Relaxed structures from a DFT study of the etch step (*Si)GeH2Cl + HF(g) + H2O(g) → *SiH + GeH2ClF(g) + H2O(g) (HF breaking the last Ge-Si back bond, with H2O as the proton's relay) on Si(111), with one H on each top Si atom

They can include metastable forms and reference structures, such as a clean host or a free molecule. Learned potentials proposed many of the starting structures, and made any amorphous part.

A slab (1 Cl, 1 Ge, 19 H and 54 Si atoms), relaxed in r2SCAN+rVV10 with the first 27 atoms held:
75
Lattice="11.531 0 0 -5.7655 9.9861 0 0 0 27.5" pbc="T T F"
H 1.922 1.11 6
H 5.765 1.11 6
H 9.609 1.11 6
H 0 4.438 6
H 3.844 4.438 6
H 7.687 4.438 6
H -1.922 7.767 6
H 1.922 7.767 6
H 5.766 7.767 6
Si 1.922 1.11 7.496
Si 5.765 1.11 7.496
Si 9.609 1.11 7.496
Si 0 4.438 7.496
Si 3.844 4.438 7.496
Si 7.687 4.438 7.496
Si -1.922 7.767 7.496
Si 1.922 7.767 7.496
Si 5.766 7.767 7.496
Si 0 0 8.28
Si 3.844 0 8.28
Si 7.687 0 8.28
Si -1.922 3.329 8.28
Si 1.922 3.329 8.28
Si 5.766 3.329 8.28
Si -3.844 6.657 8.28
Si 0 6.657 8.28
Si 3.844 6.657 8.28
Si 7.69 0 10.63
Si -1.92 3.327 10.629
Si 1.921 3.329 10.631
Si 5.768 3.332 10.629
Si -3.843 6.657 10.63
Si 0 6.655 10.628
Si 3.845 6.658 10.633
Si -1.921 9.984 10.623
Si 5.763 9.985 10.629
Si 0.001 2.219 11.417
Si 3.845 2.216 11.404
Si 7.689 2.219 11.418
Si -1.921 5.546 11.418
Si 1.923 5.549 11.424
Si 5.767 5.548 11.425
Si -3.842 8.877 11.408
Si 0.001 8.876 11.406
Si 3.845 8.877 11.424
Si 0.003 2.218 13.769
Si 3.846 2.211 13.753
Si 7.691 2.219 13.768
Si -1.919 5.548 13.769
Si 1.917 5.555 13.779
Si 5.774 5.557 13.783
Si -3.841 8.875 13.755
Si 0.003 8.874 13.753
Si 3.844 8.873 13.779
Si 1.926 1.104 14.525
Si 5.769 1.103 14.521
Si 9.613 1.108 14.534
Si -0.001 4.434 14.539
Si 3.845 4.433 14.508
Si 7.693 4.436 14.537
Si -1.919 7.77 14.526
Si 1.916 7.775 14.542
Si 5.775 7.778 14.542
H 1.934 1.096 16.021
H 5.763 1.092 16.016
H 9.614 1.114 16.029
H -0.005 4.437 16.034
H 7.702 4.433 16.033
H -1.915 7.777 16.021
H 1.88 7.791 16.032
H 5.813 7.804 16.032
Ge 3.836 4.232 16.878
H 5.08 3.539 17.431
H 2.58 3.559 17.427
Cl 3.855 6.216 17.771

A slab (1 Cl, 1 F, 1 Ge, 22 H, 1 O and 54 Si atoms), relaxed in r2SCAN+rVV10 with the first 27 atoms held:
80
Lattice="11.531 0 0 -5.7655 9.9861 0 0 0 27.5" pbc="T T F"
H 1.922 1.11 6
H 5.765 1.11 6
H 9.609 1.11 6
H 0 4.438 6
H 3.844 4.438 6
H 7.687 4.438 6
H -1.922 7.767 6
H 1.922 7.767 6
H 5.766 7.767 6
Si 1.922 1.11 7.496
Si 5.765 1.11 7.496
Si 9.609 1.11 7.496
Si 0 4.438 7.496
Si 3.844 4.438 7.496
Si 7.687 4.438 7.496
Si -1.922 7.767 7.496
Si 1.922 7.767 7.496
Si 5.766 7.767 7.496
Si 0 0 8.28
Si 3.844 0 8.28
Si 7.687 0 8.28
Si -1.922 3.329 8.28
Si 1.922 3.329 8.28
Si 5.766 3.329 8.28
Si -3.844 6.657 8.28
Si 0 6.657 8.28
Si 3.844 6.657 8.28
Si 0.002 0.001 10.627
Si -1.922 3.327 10.628
Si 1.921 3.33 10.629
Si 5.768 3.329 10.629
Si 0 6.663 10.632
Si 3.845 6.658 10.632
Si 7.686 6.656 10.629
Si -1.918 9.98 10.626
Si 1.919 9.984 10.632
Si 0.001 2.219 11.416
Si 3.844 2.215 11.4
Si 7.689 2.218 11.416
Si -1.92 5.546 11.409
Si 1.922 5.549 11.42
Si 5.766 5.547 11.423
Si -3.842 8.876 11.409
Si -0.001 8.878 11.438
Si 3.847 8.879 11.413
Si 3.849 2.206 13.745
Si 0.001 2.211 13.769
Si 7.686 2.216 13.765
Si -1.927 5.554 13.757
Si 1.92 5.562 13.777
Si 5.777 5.554 13.781
Si -3.84 8.871 13.756
Si -0.005 8.88 13.798
Si 3.85 8.879 13.76
Si 1.927 1.102 14.523
Si 5.768 1.117 14.546
Si 9.607 1.108 14.533
Si -0.005 4.436 14.512
Si 3.846 4.429 14.5
Si 7.696 4.431 14.534
Si -1.929 7.762 14.542
Si 1.932 7.784 14.535
Si 5.77 7.777 14.537
H 1.935 1.095 16.018
H 9.609 1.105 16.027
H 5.758 1.168 16.035
H -0.019 4.424 16.015
H 7.709 4.435 16.029
H -1.976 7.726 16.032
H 1.965 7.796 16.02
H 5.79 7.796 16.029
Ge 3.824 4.188 16.867
F -0.052 8.955 17.345
H 2.575 3.483 17.397
H 0.117 5.915 17.434
H 5.077 3.556 17.462
H 0.134 8.06 17.632
Cl 3.732 6.167 17.824
H 1.434 6.424 18.038
O 0.474 6.566 18.048

A slab (1 Cl, 1 F, 1 Ge, 22 H, 1 O and 54 Si atoms), relaxed in r2SCAN+rVV10 with the first 27 atoms held:
80
Lattice="11.531 0 0 -5.7655 9.9861 0 0 0 27.5" pbc="T T F"
H 1.922 1.11 6
H 5.765 1.11 6
H 9.609 1.11 6
H 0 4.438 6
H 3.844 4.438 6
H 7.687 4.438 6
H -1.922 7.767 6
H 1.922 7.767 6
H 5.766 7.767 6
Si 1.922 1.11 7.496
Si 5.765 1.11 7.496
Si 9.609 1.11 7.496
Si 0 4.438 7.496
Si 3.844 4.438 7.496
Si 7.687 4.438 7.496
Si -1.922 7.767 7.496
Si 1.922 7.767 7.496
Si 5.766 7.767 7.496
Si 0 0 8.28
Si 3.844 0 8.28
Si 7.687 0 8.28
Si -1.922 3.329 8.28
Si 1.922 3.329 8.28
Si 5.766 3.329 8.28
Si -3.844 6.657 8.28
Si 0 6.657 8.28
Si 3.844 6.657 8.28
Si 0 0 10.632
Si 7.687 0 10.628
Si -1.918 3.326 10.63
Si 1.92 3.327 10.63
Si 5.769 3.324 10.626
Si -3.844 6.658 10.632
Si 0 6.663 10.625
Si 3.847 6.659 10.63
Si -1.927 9.984 10.631
Si 0.002 2.217 11.427
Si 3.846 2.22 11.41
Si 7.691 2.217 11.416
Si -1.917 5.548 11.406
Si 1.922 5.55 11.403
Si 5.767 5.539 11.415
Si -3.847 8.875 11.431
Si -0.002 8.88 11.417
Si 3.843 8.878 11.417
Si 0.004 2.213 13.783
Si 3.844 2.212 13.759
Si 7.7 2.213 13.765
Si -1.911 5.547 13.753
Si 5.782 5.544 13.767
Si 1.921 5.556 13.751
Si -3.853 8.878 13.791
Si -0.002 8.883 13.771
Si 3.841 8.883 13.767
Si 5.771 1.119 14.533
Si 0.008 4.438 14.526
Si 3.846 4.438 14.504
Si 7.71 4.431 14.522
Si -1.923 7.763 14.524
Si 1.922 7.773 14.526
Si 5.749 7.756 14.526
Si 1.93 1.114 14.551
Si 9.614 1.107 14.554
H 1.969 1.14 16.04
H 5.762 1.122 16.029
H 9.593 1.111 16.045
H 7.76 4.435 16.012
H 0.016 4.457 16.023
H -1.91 7.745 16.025
H 5.703 7.692 16.011
H 1.917 7.777 16.021
Ge 3.609 4.497 16.882
H 2.772 5.675 17.375
F -5.554 9.83 17.4
H 3.095 3.198 17.495
H -3.595 7.511 17.657
H -5.11 9.05 17.729
Cl 5.549 4.791 17.875
H 6.601 6.933 18.137
O -4.359 7.712 18.208

A slab (1 Cl, 1 F, 1 Ge, 22 H, 1 O and 54 Si atoms), relaxed in r2SCAN+rVV10 with the first 27 atoms held:
80
Lattice="11.531 0 0 -5.7655 9.9861 0 0 0 27.5" pbc="T T F"
H 1.922 1.11 6
H 5.765 1.11 6
H 9.609 1.11 6
H 0 4.438 6
H 3.844 4.438 6
H 7.687 4.438 6
H -1.922 7.767 6
H 1.922 7.767 6
H 5.766 7.767 6
Si 1.922 1.11 7.496
Si 5.765 1.11 7.496
Si 9.609 1.11 7.496
Si 0 4.438 7.496
Si 3.844 4.438 7.496
Si 7.687 4.438 7.496
Si -1.922 7.767 7.496
Si 1.922 7.767 7.496
Si 5.766 7.767 7.496
Si 0 0 8.28
Si 3.844 0 8.28
Si 7.687 0 8.28
Si -1.922 3.329 8.28
Si 1.922 3.329 8.28
Si 5.766 3.329 8.28
Si -3.844 6.657 8.28
Si 0 6.657 8.28
Si 3.844 6.657 8.28
Si 0.002 -0.001 10.627
Si 1.923 3.326 10.628
Si 5.767 3.328 10.632
Si 9.608 3.325 10.627
Si -0.001 6.667 10.627
Si 3.848 6.657 10.631
Si 7.684 6.657 10.629
Si -1.918 9.982 10.632
Si 1.918 9.985 10.632
Si 0.001 2.218 11.414
Si 3.845 2.216 11.416
Si 7.688 2.217 11.42
Si -1.919 5.547 11.398
Si 1.919 5.549 11.398
Si 5.767 5.545 11.429
Si -3.842 8.876 11.415
Si 0.001 8.878 11.443
Si 3.846 8.879 11.41
Si -1.927 5.554 13.741
Si 1.921 5.559 13.745
Si 0 2.208 13.765
Si 3.85 2.202 13.768
Si 7.683 2.216 13.77
Si 5.78 5.549 13.79
Si -3.84 8.871 13.766
Si -0.002 8.881 13.805
Si 3.85 8.88 13.757
Si 1.924 1.103 14.533
Si 9.605 1.109 14.533
Si -0.003 4.438 14.49
Si 3.839 4.432 14.497
Si 7.708 4.431 14.537
Si -1.927 7.758 14.54
Si 1.936 7.773 14.527
Si 5.766 7.773 14.537
Si 5.771 1.114 14.566
H 1.915 1.097 16.027
H 9.61 1.105 16.028
H -0.008 4.427 15.995
H 7.765 4.446 16.026
H -1.975 7.711 16.03
H 1.99 7.753 16.016
H 5.762 7.784 16.033
H 5.766 1.155 16.052
Ge 3.616 4.498 16.865
H -0.001 5.826 17.341
F -0.014 8.913 17.345
H 2.497 3.597 17.399
H 3.372 5.918 17.402
H 0.085 8.005 17.611
Cl 5.428 3.825 17.844
O 0.299 6.449 18.015
H 1.227 6.236 18.158

A slab (1 Cl, 1 F, 1 Ge, 22 H, 1 O and 54 Si atoms), relaxed in r2SCAN+rVV10 with the first 27 atoms held:
80
Lattice="11.531 0 0 -5.7655 9.9861 0 0 0 27.5" pbc="T T F"
H 1.922 1.11 6
H 5.765 1.11 6
H 9.609 1.11 6
H 0 4.438 6
H 3.844 4.438 6
H 7.687 4.438 6
H -1.922 7.767 6
H 1.922 7.767 6
H 5.766 7.767 6
Si 1.922 1.11 7.496
Si 5.765 1.11 7.496
Si 9.609 1.11 7.496
Si 0 4.438 7.496
Si 3.844 4.438 7.496
Si 7.687 4.438 7.496
Si -1.922 7.767 7.496
Si 1.922 7.767 7.496
Si 5.766 7.767 7.496
Si 0 0 8.28
Si 3.844 0 8.28
Si 7.687 0 8.28
Si -1.922 3.329 8.28
Si 1.922 3.329 8.28
Si 5.766 3.329 8.28
Si -3.844 6.657 8.28
Si 0 6.657 8.28
Si 3.844 6.657 8.28
Si 0 0 10.633
Si -1.918 3.327 10.629
Si 1.919 3.327 10.629
Si 5.767 3.326 10.625
Si -3.844 6.658 10.632
Si -0.001 6.663 10.625
Si 3.847 6.66 10.631
Si -1.925 9.984 10.63
Si 1.924 9.985 10.629
Si 0.001 2.217 11.429
Si 3.845 2.219 11.408
Si 7.689 2.218 11.409
Si -1.918 5.548 11.409
Si 5.766 5.541 11.417
Si 1.921 5.55 11.402
Si -3.845 8.876 11.428
Si 0 8.88 11.417
Si 3.846 8.878 11.426
Si 1.918 5.557 13.749
Si 0.001 2.213 13.785
Si 3.842 2.209 13.756
Si 7.696 2.216 13.755
Si -1.913 5.549 13.756
Si 5.783 5.548 13.771
Si -3.846 8.878 13.784
Si -0.001 8.882 13.769
Si 3.848 8.884 13.782
Si 1.928 1.111 14.548
Si 5.772 1.118 14.527
Si 0.007 4.438 14.526
Si 3.845 4.438 14.496
Si 7.708 4.429 14.523
Si -1.919 7.765 14.529
Si 1.923 7.772 14.528
Si 5.763 7.759 14.537
Si 9.605 1.114 14.553
H 1.971 1.131 16.037
H 5.765 1.126 16.023
H 9.561 1.139 16.042
H 7.75 4.424 16.014
H 0.017 4.458 16.023
H 5.754 7.691 16.023
H -1.914 7.753 16.027
H 1.91 7.769 16.023
Ge 3.592 4.476 16.872
F 5.766 9.957 17.302
H 2.69 5.603 17.371
H 3.156 3.151 17.49
H 6.032 9.195 17.817
Cl 5.511 4.878 17.876
H 6.064 7.097 18.393
H -4.094 7.751 18.578
O 6.495 7.925 18.657

A molecule (1 Cl, 1 F, 1 Ge and 2 H atoms), relaxed in r2SCAN+rVV10:
5
pbc="F F F"
Ge 0.016 0.041 -0.155
H -1.149 0.688 -0.879
H 1.123 -0.573 -0.987
Cl -0.732 -1.422 1.202
F 0.742 1.266 0.82
